Relaxed structures from a DFT study of Al substituting for Cu at the (112)[1-10] symmetric tilt grain boundary in θ-CuAl2

They can include metastable forms and reference structures, such as a clean host or a free molecule. Learned potentials proposed many of the starting structures, and made any amorphous part.

A periodic cell (Al93Cu45), relaxed in r2SCAN with the first 26 atoms held:
138
Lattice="8.4873 4.8752 0 0 9.7504 0 0 0 24.1337" pbc="T T T"
Cu 2.206 10.492 0.028
Al 5.259 6.214 0.235
Cu 5.397 8.657 0.212
Al 5.373 11.349 0.301
Al 1.018 3.475 0.866
Al 1.043 8.431 1.056
Cu 7.33 7.245 1.544
Cu 3.241 7.186 1.645
Cu 7.439 12.091 1.563
Cu 3.236 2.311 1.651
Al 3.938 4.649 1.85
Al 6.684 4.675 1.794
Al 3.839 9.618 1.832
Al 6.823 9.653 1.849
Cu 1.075 7.252 22.241
Cu 5.279 7.357 22.188
Al 4.603 9.841 22.171
Cu 5.276 12.266 22.185
Cu 1.073 2.346 22.286
Al 7.438 8.477 22.813
Al 7.352 13.242 23.09
Al 3.236 3.047 23.456
Al 3.141 7.976 23.458
Al 8.261 5.855 23.911
Al 8.46 10.733 23.936
Cu 2.489 5.522 24.067
Al 1.084 1.107 2.404
Al 1.127 5.878 2.389
Al 5.321 7.29 3.082
Al 5.343 12.122 3.073
Cu 7.449 6.035 3.738
Al 2.415 3.531 3.815
Cu 3.226 6.001 3.811
Al 2.435 8.401 3.82
Al 8.247 8.421 3.778
Cu 3.215 10.89 3.83
Cu 7.488 10.925 3.792
Al 8.254 13.323 3.764
Al 5.346 4.729 4.454
Al 5.346 9.607 4.454
Al 1.089 1.212 5.211
Al 1.11 6.084 5.212
Cu 7.466 4.834 5.836
Al 6.692 12.155 5.85
Al 3.992 2.369 5.884
Cu 3.225 4.798 5.893
Al 3.992 7.244 5.889
Al 6.698 7.264 5.853
Cu 3.222 9.68 5.895
Cu 7.461 9.698 5.856
Al 1.09 3.551 6.505
Al 1.096 8.431 6.506
Al 5.349 4.912 7.285
Al 5.338 9.759 7.279
Al 8.253 6.115 7.926
Cu 7.467 8.477 7.94
Al 8.303 11.012 7.86
Cu 7.467 13.384 7.934
Cu 3.214 3.593 7.973
Al 2.469 6.061 7.963
Cu 3.221 8.472 7.981
Al 2.437 10.936 7.968
Al 5.344 12.124 8.587
Al 5.35 7.227 8.655
Al 1.076 3.625 9.279
Al 1.089 8.714 9.28
Al 6.718 9.92 9.724
Al 6.734 4.949 9.859
Al 3.834 4.752 10.042
Al 3.905 9.696 10.023
Cu 3.206 2.338 10.112
Cu 3.215 7.263 10.122
Cu 7.403 12.269 10.214
Cu 7.365 7.409 10.272
Al 1.032 6.129 10.527
Al 1.118 1.367 11.001
Al 5.276 6.452 11.441
Al 5.253 11.608 11.381
Al 0.212 3.962 11.846
Al 0.274 8.731 11.827
Al 6.006 8.98 11.989
Cu 6.343 4.107 12.133
Cu 2.965 5.885 12.196
Al 3.179 8.351 12.341
Al 3.102 3.256 12.376
Al 7.515 11.191 12.916
Al 7.472 6.232 13.067
Cu 1.053 2.563 13.666
Cu 1.169 7.384 13.661
Cu 5.268 7.468 13.734
Cu 5.25 12.305 13.72
Al 4.627 5.023 13.88
Al 1.737 9.962 13.853
Al 1.742 4.994 14.018
Al 4.427 10.007 13.989
Al 7.403 8.768 14.493
Al 7.404 13.548 14.483
Al 3.142 2.52 15.169
Al 3.173 7.353 15.211
Cu 1.028 8.606 15.829
Al 0.219 1.313 15.855
Cu 1 3.698 15.901
Cu 5.269 3.745 15.897
Al 0.232 6.218 15.882
Al 6.04 6.225 15.902
Cu 5.268 8.643 15.895
Al 6.069 11.101 15.891
Al 3.146 5.022 16.558
Al 3.133 9.909 16.555
Al 7.372 8.54 17.315
Al 7.388 13.413 17.298
Al 1.783 7.362 17.947
Cu 1.014 9.794 17.926
Al 1.794 2.474 17.96
Cu 1.022 4.921 17.952
Cu 5.26 4.942 17.977
Al 4.493 7.388 17.975
Cu 5.262 9.832 17.985
Al 4.495 12.26 17.976
Al 7.384 6.195 18.599
Al 7.389 11.071 18.607
Al 3.141 4.853 19.386
Al 3.134 9.732 19.368
Cu 1.006 1.236 20.022
Al 0.203 3.614 20.003
Cu 1.007 6.118 20.023
Al 0.22 8.502 20.006
Al 6.042 3.687 20.059
Cu 5.26 6.153 20.057
Al 6.031 8.568 20.071
Cu 5.263 11.017 20.076
Al 3.129 2.503 20.695
Al 3.134 7.394 20.689
Al 7.382 5.94 21.38
Al 7.396 10.926 21.406
Al 1.724 4.747 21.916
Al 1.757 9.656 21.927
Al 4.541 4.928 22.079

A periodic cell (Al93Cu45), relaxed in r2SCAN with the first 26 atoms held:
138
Lattice="8.4873 4.8752 0 0 9.7504 0 0 0 24.1337" pbc="T T T"
Cu 2.206 10.492 0.028
Al 5.259 6.214 0.235
Cu 5.397 8.657 0.212
Al 5.373 11.349 0.301
Al 1.018 3.475 0.866
Al 1.043 8.431 1.056
Cu 7.33 7.245 1.544
Cu 3.241 7.186 1.645
Cu 7.439 12.091 1.563
Cu 3.236 2.311 1.651
Al 3.938 4.649 1.85
Al 6.684 4.675 1.794
Al 3.839 9.618 1.832
Al 6.823 9.653 1.849
Cu 1.075 7.252 22.241
Cu 5.279 7.357 22.188
Al 4.603 9.841 22.171
Cu 5.276 12.266 22.185
Cu 1.073 2.346 22.286
Al 7.438 8.477 22.813
Al 7.352 13.242 23.09
Al 3.236 3.047 23.456
Al 3.141 7.976 23.458
Al 8.261 5.855 23.911
Al 8.46 10.733 23.936
Cu 2.489 5.522 24.067
Al 1.084 1.107 2.402
Al 1.126 5.879 2.392
Al 5.32 7.288 3.085
Al 5.343 12.123 3.072
Cu 7.449 6.036 3.735
Al 2.417 3.53 3.818
Cu 3.223 5.999 3.812
Al 2.43 8.401 3.817
Al 8.248 8.423 3.781
Cu 3.215 10.892 3.829
Cu 7.485 10.923 3.796
Al 8.249 13.321 3.764
Al 5.342 4.728 4.448
Al 5.346 9.607 4.459
Al 1.087 1.212 5.208
Al 1.106 6.084 5.219
Cu 7.46 4.83 5.832
Al 6.701 7.27 5.847
Al 3.991 2.371 5.891
Cu 3.214 4.796 5.901
Al 3.989 7.238 5.882
Cu 3.223 9.681 5.887
Cu 7.461 9.704 5.862
Al 6.688 12.149 5.859
Al 1.09 3.557 6.519
Al 1.085 8.426 6.503
Al 5.337 4.885 7.256
Al 5.342 9.783 7.297
Al 8.292 6.126 7.877
Cu 7.466 8.497 7.943
Al 8.251 10.998 7.927
Cu 7.468 13.368 7.935
Cu 3.218 3.604 7.999
Al 2.425 6.056 7.977
Cu 3.201 8.457 7.95
Al 2.447 10.944 7.956
Al 5.333 7.241 8.582
Al 5.345 12.113 8.651
Al 1.082 3.666 9.31
Al 1.079 8.703 9.285
Al 6.66 5.031 9.711
Al 3.897 9.667 9.945
Al 6.744 9.844 9.856
Cu 3.212 2.341 10.118
Al 3.85 4.801 10.075
Cu 3.185 7.27 10.111
Cu 7.419 7.355 10.183
Cu 7.347 12.308 10.274
Al 1.021 6.144 10.662
Al 1.14 1.392 11.049
Al 5.323 6.718 11.368
Al 5.168 11.361 11.45
Al 0.088 3.903 11.848
Al 0.258 8.781 11.839
Al 6.075 4.086 12.015
Cu 6.11 9.066 12.089
Cu 3.063 5.97 12.247
Al 3.243 8.428 12.306
Al 3.106 3.298 12.361
Al 7.494 11.173 12.925
Al 7.457 6.233 13.097
Cu 1.065 2.546 13.64
Cu 1.161 7.42 13.636
Cu 5.241 7.417 13.73
Cu 5.245 12.355 13.726
Al 1.618 5.004 13.904
Al 1.823 9.968 13.877
Al 4.567 9.977 13.947
Al 4.454 5.061 14.052
Al 7.361 8.755 14.468
Al 7.422 13.544 14.502
Al 3.136 2.515 15.166
Al 3.165 7.365 15.198
Al 0.247 1.315 15.847
Cu 1.049 8.607 15.83
Cu 0.991 3.716 15.865
Cu 5.28 3.736 15.919
Al 0.237 6.222 15.865
Al 6.075 6.227 15.905
Cu 5.268 8.632 15.9
Al 6.072 11.103 15.919
Al 3.13 5.024 16.563
Al 3.149 9.913 16.55
Al 7.377 8.541 17.303
Al 7.401 13.414 17.308
Al 1.788 2.48 17.942
Cu 1.02 4.924 17.937
Al 1.786 7.363 17.947
Cu 1.022 9.796 17.926
Cu 5.263 4.945 17.981
Al 4.499 7.387 17.98
Cu 5.265 9.828 17.991
Al 4.486 12.259 17.983
Al 7.39 6.198 18.598
Al 7.391 11.071 18.608
Al 3.142 4.852 19.384
Al 3.136 9.732 19.37
Cu 1.009 1.24 20.02
Al 0.209 3.617 19.995
Cu 1.011 6.116 20.019
Al 0.222 8.502 20.006
Al 6.044 3.685 20.061
Cu 5.265 6.153 20.059
Al 6.035 8.569 20.074
Cu 5.264 11.018 20.078
Al 3.13 2.504 20.696
Al 3.135 7.393 20.689
Al 7.387 5.939 21.381
Al 7.398 10.927 21.404
Al 1.728 4.748 21.914
Al 1.757 9.657 21.926
Al 4.545 4.927 22.082

A periodic cell (Al93Cu45), relaxed in r2SCAN with the first 26 atoms held:
138
Lattice="8.4873 4.8752 0 0 9.7504 0 0 0 24.1337" pbc="T T T"
Cu 2.206 10.492 0.028
Al 5.259 6.214 0.235
Cu 5.397 8.657 0.212
Al 5.373 11.349 0.301
Al 1.018 3.475 0.866
Al 1.043 8.431 1.056
Cu 7.33 7.245 1.544
Cu 3.241 7.186 1.645
Cu 7.439 12.091 1.563
Cu 3.236 2.311 1.651
Al 3.938 4.649 1.85
Al 6.684 4.675 1.794
Al 3.839 9.618 1.832
Al 6.823 9.653 1.849
Cu 1.075 7.252 22.241
Cu 5.279 7.357 22.188
Al 4.603 9.841 22.171
Cu 5.276 12.266 22.185
Cu 1.073 2.346 22.286
Al 7.438 8.477 22.813
Al 7.352 13.242 23.09
Al 3.236 3.047 23.456
Al 3.141 7.976 23.458
Al 8.261 5.855 23.911
Al 8.46 10.733 23.936
Cu 2.489 5.522 24.067
Al 1.081 1.107 2.404
Al 1.124 5.879 2.39
Al 5.318 7.296 3.083
Al 5.342 12.129 3.074
Cu 7.444 6.043 3.737
Al 2.412 3.537 3.819
Cu 3.221 6.006 3.811
Al 2.429 8.408 3.818
Al 8.244 8.428 3.786
Cu 3.212 10.898 3.828
Cu 7.482 10.929 3.795
Al 8.247 13.329 3.767
Al 5.338 4.736 4.454
Al 5.34 9.614 4.459
Al 1.082 1.226 5.209
Al 1.102 6.095 5.216
Cu 7.457 4.849 5.835
Al 3.985 2.382 5.893
Cu 3.21 4.811 5.899
Al 3.984 7.251 5.887
Al 6.695 7.28 5.857
Cu 3.215 9.694 5.89
Cu 7.454 9.717 5.862
Al 6.685 12.167 5.854
Al 1.081 3.568 6.523
Al 1.081 8.442 6.503
Al 5.335 4.916 7.274
Al 5.335 9.779 7.295
Al 8.244 6.138 7.924
Cu 7.459 8.514 7.945
Al 8.255 11.024 7.91
Cu 7.457 13.402 7.932
Cu 3.205 3.625 7.987
Al 2.429 6.074 7.98
Cu 3.203 8.477 7.959
Al 2.422 10.961 7.956
Al 5.335 7.239 8.618
Al 5.331 12.13 8.599
Al 1.062 3.705 9.315
Al 1.082 8.729 9.276
Al 6.665 4.987 9.816
Al 6.751 9.892 9.837
Al 3.947 9.713 9.938
Cu 3.189 2.365 10.094
Al 3.834 4.801 10.085
Cu 3.182 7.289 10.111
Cu 7.38 7.393 10.208
Cu 7.365 12.303 10.208
Al 1.005 6.171 10.642
Al 1.111 1.432 10.983
Al 5.305 6.622 11.406
Al 5.2 11.569 11.372
Al 0.18 8.861 11.774
Al 0.063 3.957 11.879
Cu 6.003 9.072 11.981
Cu 6.252 4.141 12.072
Al 3.102 3.267 12.349
Cu 3.005 5.983 12.264
Al 3.353 8.462 12.265
Al 7.364 11.164 12.87
Al 7.447 6.236 13.069
Cu 1.041 2.552 13.636
Al 1.207 7.336 13.579
Cu 5.267 7.457 13.736
Cu 5.236 12.338 13.708
Al 1.861 10.01 13.814
Al 4.649 5.037 13.879
Al 4.609 9.99 13.936
Al 1.814 4.879 14.046
Al 7.389 8.775 14.466
Al 7.36 13.568 14.468
Al 3.153 2.493 15.154
Al 3.274 7.327 15.324
Cu 1.064 8.559 15.745
Al 0.248 1.267 15.821
Cu 0.991 3.653 15.912
Cu 5.269 3.74 15.902
Al 0.24 6.153 15.912
Al 6.069 6.216 15.9
Cu 5.308 8.648 15.903
Al 6.083 11.118 15.907
Al 3.153 9.902 16.536
Al 3.144 4.972 16.582
Al 7.383 8.522 17.324
Al 7.406 13.396 17.277
Al 1.793 7.343 17.936
Cu 1.024 9.761 17.895
Al 1.798 2.441 17.959
Cu 1.031 4.894 17.966
Cu 5.267 4.931 17.98
Al 4.508 7.388 17.986
Cu 5.273 9.829 17.99
Al 4.493 12.253 17.98
Al 7.397 6.169 18.592
Al 7.401 11.063 18.61
Al 3.15 4.841 19.401
Al 3.139 9.724 19.358
Cu 1.01 1.216 20.014
Al 0.211 3.597 20.01
Cu 1.018 6.111 20.026
Al 0.228 8.492 19.993
Al 6.05 3.679 20.06
Cu 5.268 6.149 20.054
Al 6.039 8.566 20.076
Cu 5.272 11.013 20.077
Al 3.131 2.488 20.698
Al 3.139 7.39 20.691
Al 7.389 5.938 21.378
Al 7.402 10.925 21.406
Al 1.729 4.744 21.919
Al 1.758 9.654 21.925
Al 4.547 4.927 22.08

A periodic cell (Al93Cu45), relaxed in r2SCAN with the first 26 atoms held:
138
Lattice="8.4873 4.8752 0 0 9.7504 0 0 0 24.1337" pbc="T T T"
Cu 2.206 10.492 0.028
Al 5.259 6.214 0.235
Cu 5.397 8.657 0.212
Al 5.373 11.349 0.301
Al 1.018 3.475 0.866
Al 1.043 8.431 1.056
Cu 7.33 7.245 1.544
Cu 3.241 7.186 1.645
Cu 7.439 12.091 1.563
Cu 3.236 2.311 1.651
Al 3.938 4.649 1.85
Al 6.684 4.675 1.794
Al 3.839 9.618 1.832
Al 6.823 9.653 1.849
Cu 1.075 7.252 22.241
Cu 5.279 7.357 22.188
Al 4.603 9.841 22.171
Cu 5.276 12.266 22.185
Cu 1.073 2.346 22.286
Al 7.438 8.477 22.813
Al 7.352 13.242 23.09
Al 3.236 3.047 23.456
Al 3.141 7.976 23.458
Al 8.261 5.855 23.911
Al 8.46 10.733 23.936
Cu 2.489 5.522 24.067
Al 1.083 1.109 2.403
Al 1.126 5.876 2.392
Al 5.319 7.291 3.082
Al 5.344 12.112 3.072
Cu 7.447 6.034 3.733
Al 2.411 3.529 3.813
Cu 3.225 6.002 3.813
Al 2.435 8.402 3.821
Al 8.243 8.418 3.786
Cu 3.211 10.888 3.83
Cu 7.487 10.908 3.8
Al 8.253 13.31 3.76
Al 5.34 4.721 4.431
Al 5.348 9.604 4.469
Al 1.085 1.208 5.209
Al 1.104 6.076 5.215
Cu 7.459 4.815 5.814
Al 6.688 12.131 5.846
Al 3.995 2.367 5.883
Cu 3.212 4.794 5.892
Al 3.992 7.247 5.885
Al 6.701 7.258 5.865
Cu 3.226 9.684 5.897
Cu 7.462 9.677 5.883
Al 1.084 3.543 6.526
Al 1.096 8.426 6.507
Al 5.345 4.867 7.228
Al 5.348 9.758 7.313
Al 8.262 6.063 7.866
Al 8.28 10.993 7.884
Cu 7.473 13.357 7.915
Cu 3.224 3.595 7.976
Al 2.447 6.071 7.963
Cu 3.197 8.489 7.98
Cu 7.465 8.46 8.014
Al 2.445 10.948 7.973
Al 5.265 7.181 8.567
Al 5.347 12.116 8.608
Al 1.144 3.687 9.315
Al 1.076 8.793 9.303
Al 6.536 4.888 9.762
Al 6.736 9.961 9.833
Al 3.946 9.701 10.024
Cu 3.234 2.353 10.12
Al 3.783 4.794 10.069
Cu 3.193 7.3 10.12
Al 7.419 7.342 10.248
Cu 7.404 12.328 10.229
Al 1.015 6.187 10.534
Al 1.278 1.419 11.225
Al 5.263 11.598 11.411
Al 5.239 6.561 11.464
Al 0.258 8.796 11.85
Al 0.215 4.05 11.915
Cu 6.142 9.049 11.996
Cu 6.322 4.177 12.113
Cu 2.933 5.924 12.202
Al 3.228 8.389 12.335
Al 3.146 3.309 12.386
Al 7.492 11.217 12.937
Al 7.461 6.248 13.138
Cu 1.088 2.567 13.661
Cu 1.174 7.411 13.651
Cu 5.293 7.495 13.745
Cu 5.263 12.362 13.722
Al 4.635 5.075 13.889
Al 1.858 9.976 13.907
Al 4.617 9.997 13.878
Al 1.774 5.019 14.054
Al 7.395 8.805 14.466
Al 7.422 13.564 14.482
Al 3.171 2.526 15.169
Al 3.192 7.377 15.194
Cu 1.05 8.615 15.833
Al 0.239 1.317 15.852
Cu 1.001 3.703 15.894
Cu 5.28 3.77 15.899
Al 0.23 6.234 15.88
Al 6.058 6.252 15.903
Cu 5.279 8.667 15.898
Al 6.063 11.128 15.898
Al 3.155 9.921 16.547
Al 3.154 5.041 16.558
Al 7.381 8.552 17.306
Al 7.398 13.427 17.294
Cu 1.027 4.931 17.947
Al 1.793 7.367 17.946
Cu 1.024 9.801 17.928
Al 1.799 2.481 17.955
Cu 5.267 4.956 17.977
Al 4.504 7.404 17.974
Cu 5.271 9.845 17.988
Al 4.497 12.274 17.972
Al 7.392 6.205 18.598
Al 7.396 11.081 18.607
Al 3.145 4.857 19.385
Al 3.139 9.739 19.368
Cu 1.009 1.242 20.021
Al 0.208 3.62 19.998
Cu 1.012 6.123 20.022
Al 0.222 8.506 20.003
Al 6.046 3.691 20.059
Cu 5.265 6.159 20.055
Al 6.035 8.575 20.074
Cu 5.265 11.024 20.075
Al 3.13 2.509 20.696
Al 3.136 7.398 20.688
Al 7.386 5.938 21.381
Al 7.398 10.925 21.405
Al 1.727 4.748 21.916
Al 1.758 9.658 21.926
Al 4.54 4.929 22.078

A periodic cell (Al93Cu45), relaxed in r2SCAN with the first 26 atoms held:
138
Lattice="8.4873 4.8752 0 0 9.7504 0 0 0 24.1337" pbc="T T T"
Cu 2.206 10.492 0.028
Al 5.259 6.214 0.235
Cu 5.397 8.657 0.212
Al 5.373 11.349 0.301
Al 1.018 3.475 0.866
Al 1.043 8.431 1.056
Cu 7.33 7.245 1.544
Cu 3.241 7.186 1.645
Cu 7.439 12.091 1.563
Cu 3.236 2.311 1.651
Al 3.938 4.649 1.85
Al 6.684 4.675 1.794
Al 3.839 9.618 1.832
Al 6.823 9.653 1.849
Cu 1.075 7.252 22.241
Cu 5.279 7.357 22.188
Al 4.603 9.841 22.171
Cu 5.276 12.266 22.185
Cu 1.073 2.346 22.286
Al 7.438 8.477 22.813
Al 7.352 13.242 23.09
Al 3.236 3.047 23.456
Al 3.141 7.976 23.458
Al 8.261 5.855 23.911
Al 8.46 10.733 23.936
Cu 2.489 5.522 24.067
Al 1.085 1.107 2.405
Al 1.127 5.881 2.392
Al 5.321 7.281 3.083
Al 5.342 12.127 3.072
Cu 7.45 6.024 3.741
Al 2.419 3.535 3.822
Cu 3.222 6 3.814
Al 2.43 8.403 3.819
Al 8.251 8.414 3.775
Cu 3.218 10.895 3.832
Cu 7.484 10.925 3.791
Al 8.25 13.32 3.77
Al 5.342 9.602 4.443
Al 5.348 4.729 4.463
Al 1.086 1.211 5.21
Al 1.105 6.088 5.219
Al 6.7 7.254 5.842
Cu 7.46 9.69 5.839
Al 3.994 2.383 5.888
Cu 3.224 4.811 5.907
Cu 7.467 4.817 5.858
Al 3.991 7.246 5.888
Cu 3.215 9.685 5.891
Al 6.698 12.146 5.872
Al 1.102 3.561 6.521
Al 1.087 8.423 6.528
Al 5.351 4.902 7.291
Al 5.343 9.745 7.253
Al 8.282 6.117 7.901
Cu 7.486 8.482 7.918
Al 8.279 10.951 7.878
Cu 3.203 3.64 8.005
Al 2.44 6.077 8.002
Cu 3.213 8.473 7.967
Al 2.442 10.972 7.96
Cu 7.469 13.362 7.999
Al 5.344 7.249 8.604
Al 5.263 12.076 8.557
Al 1.08 3.785 9.344
Al 1.146 8.777 9.323
Al 6.677 5.075 9.819
Al 6.618 9.787 9.768
Al 3.874 9.719 9.987
Cu 3.201 2.397 10.122
Al 3.892 4.825 10.111
Cu 3.216 7.285 10.127
Cu 7.442 7.398 10.169
Al 7.398 12.276 10.216
Al 1.143 6.186 10.946
Al 1.146 1.468 11.069
Al 5.365 6.733 11.39
Al 5.174 11.512 11.447
Al 0.011 3.945 11.871
Al 0.307 8.867 11.883
Cu 6.032 9.156 12.047
Cu 6.342 4.099 12.055
Al 3.25 8.473 12.304
Al 3.128 3.334 12.375
Cu 3.18 6.03 12.354
Al 7.453 6.224 13.116
Al 7.458 11.157 13.055
Cu 1.059 2.574 13.63
Cu 1.179 7.406 13.608
Cu 5.249 7.462 13.718
Cu 5.261 12.347 13.733
Al 1.683 5.005 13.922
Al 4.726 5.021 13.898
Al 1.841 9.997 13.896
Al 4.564 10.002 13.956
Al 7.367 8.737 14.481
Al 7.41 13.565 14.486
Al 3.151 2.527 15.159
Al 3.177 7.343 15.167
Al 0.242 1.324 15.846
Cu 1.048 8.606 15.811
Cu 1.011 3.721 15.871
Cu 5.276 3.754 15.917
Al 0.249 6.22 15.858
Al 6.06 6.24 15.916
Cu 5.265 8.635 15.898
Al 6.08 11.115 15.912
Al 3.148 5.032 16.546
Al 3.146 9.912 16.541
Al 7.382 8.547 17.301
Al 7.404 13.416 17.295
Al 1.794 2.479 17.941
Cu 1.024 4.925 17.939
Al 1.786 7.362 17.936
Cu 1.021 9.796 17.918
Cu 5.267 4.947 17.986
Al 4.493 7.39 17.978
Cu 5.266 9.831 17.985
Al 4.493 12.265 17.979
Al 7.393 6.199 18.597
Al 7.393 11.073 18.605
Al 3.143 4.856 19.378
Al 3.136 9.731 19.365
Cu 1.013 1.24 20.016
Al 0.21 3.617 19.994
Cu 1.011 6.118 20.018
Al 0.224 8.503 20
Al 6.046 3.685 20.062
Cu 5.266 6.156 20.058
Al 6.036 8.57 20.071
Cu 5.265 11.017 20.074
Al 3.132 2.505 20.694
Al 3.134 7.396 20.689
Al 7.389 5.938 21.38
Al 7.399 10.926 21.404
Al 1.727 4.748 21.913
Al 1.759 9.657 21.925
Al 4.543 4.928 22.079

A periodic cell (Al93Cu45), relaxed in r2SCAN with the first 26 atoms held:
138
Lattice="8.4873 4.8752 0 0 9.7504 0 0 0 24.1337" pbc="T T T"
Cu 2.206 10.492 0.028
Al 5.259 6.214 0.235
Cu 5.397 8.657 0.212
Al 5.373 11.349 0.301
Al 1.018 3.475 0.866
Al 1.043 8.431 1.056
Cu 7.33 7.245 1.544
Cu 3.241 7.186 1.645
Cu 7.439 12.091 1.563
Cu 3.236 2.311 1.651
Al 3.938 4.649 1.85
Al 6.684 4.675 1.794
Al 3.839 9.618 1.832
Al 6.823 9.653 1.849
Cu 1.075 7.252 22.241
Cu 5.279 7.357 22.188
Al 4.603 9.841 22.171
Cu 5.276 12.266 22.185
Cu 1.073 2.346 22.286
Al 7.438 8.477 22.813
Al 7.352 13.242 23.09
Al 3.236 3.047 23.456
Al 3.141 7.976 23.458
Al 8.261 5.855 23.911
Al 8.46 10.733 23.936
Cu 2.489 5.522 24.067
Al 1.088 1.108 2.404
Al 1.132 5.88 2.39
Al 5.324 7.292 3.081
Al 5.346 12.124 3.073
Cu 7.456 6.036 3.736
Al 2.423 3.531 3.822
Cu 3.232 6 3.811
Al 2.442 8.403 3.821
Al 8.255 8.423 3.776
Cu 3.223 10.892 3.829
Cu 7.494 10.926 3.792
Al 8.261 13.324 3.761
Al 5.355 4.731 4.451
Al 5.356 9.608 4.458
Al 1.099 1.22 5.212
Al 1.12 6.087 5.218
Cu 7.482 4.833 5.831
Al 4.003 2.372 5.892
Cu 3.233 4.801 5.896
Al 4.002 7.244 5.884
Al 6.718 7.271 5.851
Cu 3.235 9.687 5.892
Cu 7.477 9.706 5.854
Al 6.709 12.15 5.857
Al 1.109 3.561 6.527
Al 1.113 8.433 6.51
Al 5.364 4.885 7.265
Al 5.361 9.773 7.289
Al 8.284 6.116 7.908
Cu 7.496 8.507 7.935
Al 8.297 11.004 7.908
Cu 7.495 13.377 7.924
Cu 3.231 3.612 7.987
Al 2.46 6.059 7.977
Cu 3.235 8.472 7.967
Al 2.453 10.943 7.971
Al 5.37 7.225 8.56
Al 5.363 12.12 8.601
Al 1.098 3.73 9.337
Al 1.116 8.658 9.303
Al 6.733 4.941 9.812
Al 6.771 9.881 9.821
Al 3.99 9.713 9.962
Cu 3.212 2.363 10.103
Al 3.863 4.782 10.094
Cu 3.219 7.258 10.092
Cu 7.447 7.349 10.14
Cu 7.431 12.266 10.198
Al 1.07 6.149 10.823
Al 1.156 1.358 10.965
Al 5.362 6.648 11.274
Al 5.258 11.627 11.362
Al 0.194 8.776 11.826
Al 8.444 8.77 11.873
Cu 5.867 9.149 11.94
Cu 6.24 4.182 12.082
Al 3.086 8.502 12.215
Cu 3.159 6.038 12.315
Al 3.09 3.279 12.353
Al 7.452 11.168 12.931
Al 7.515 6.208 12.986
Cu 1.032 2.584 13.642
Cu 1.141 7.414 13.612
Al 5.212 7.494 13.706
Cu 5.254 12.332 13.707
Al 1.635 5.01 13.873
Al 1.721 9.987 13.864
Al 4.432 10.069 13.901
Al 4.581 4.953 13.961
Al 7.421 8.835 14.501
Al 7.37 13.571 14.462
Al 3.126 2.528 15.146
Al 3.053 7.335 15.286
Cu 0.985 8.626 15.815
Cu 5.231 8.627 15.844
Al 0.205 1.344 15.853
Cu 1.01 3.726 15.876
Cu 5.262 3.712 15.928
Al 0.232 6.221 15.862
Al 6.055 11.087 15.882
Al 6.046 6.183 15.955
Al 3.117 9.928 16.536
Al 3.135 5.001 16.567
Al 7.36 8.538 17.302
Al 7.381 13.407 17.302
Cu 1.01 4.922 17.946
Al 1.764 7.372 17.949
Cu 0.998 9.803 17.921
Al 1.78 2.48 17.953
Cu 5.244 4.927 17.997
Al 4.475 7.385 17.972
Cu 5.25 9.817 17.968
Al 4.475 12.243 17.988
Al 7.374 6.198 18.605
Al 7.377 11.063 18.602
Al 3.129 4.851 19.394
Al 3.122 9.731 19.358
Cu 0.997 1.239 20.023
Al 0.199 3.617 20.003
Cu 1.002 6.121 20.019
Al 0.214 8.506 20.007
Al 6.037 3.68 20.065
Cu 5.252 6.153 20.061
Al 6.024 8.565 20.063
Cu 5.256 11.006 20.071
Al 3.124 2.497 20.697
Al 3.128 7.398 20.69
Al 7.377 5.939 21.384
Al 7.393 10.927 21.403
Al 1.722 4.749 21.915
Al 1.757 9.658 21.925
Al 4.536 4.928 22.084
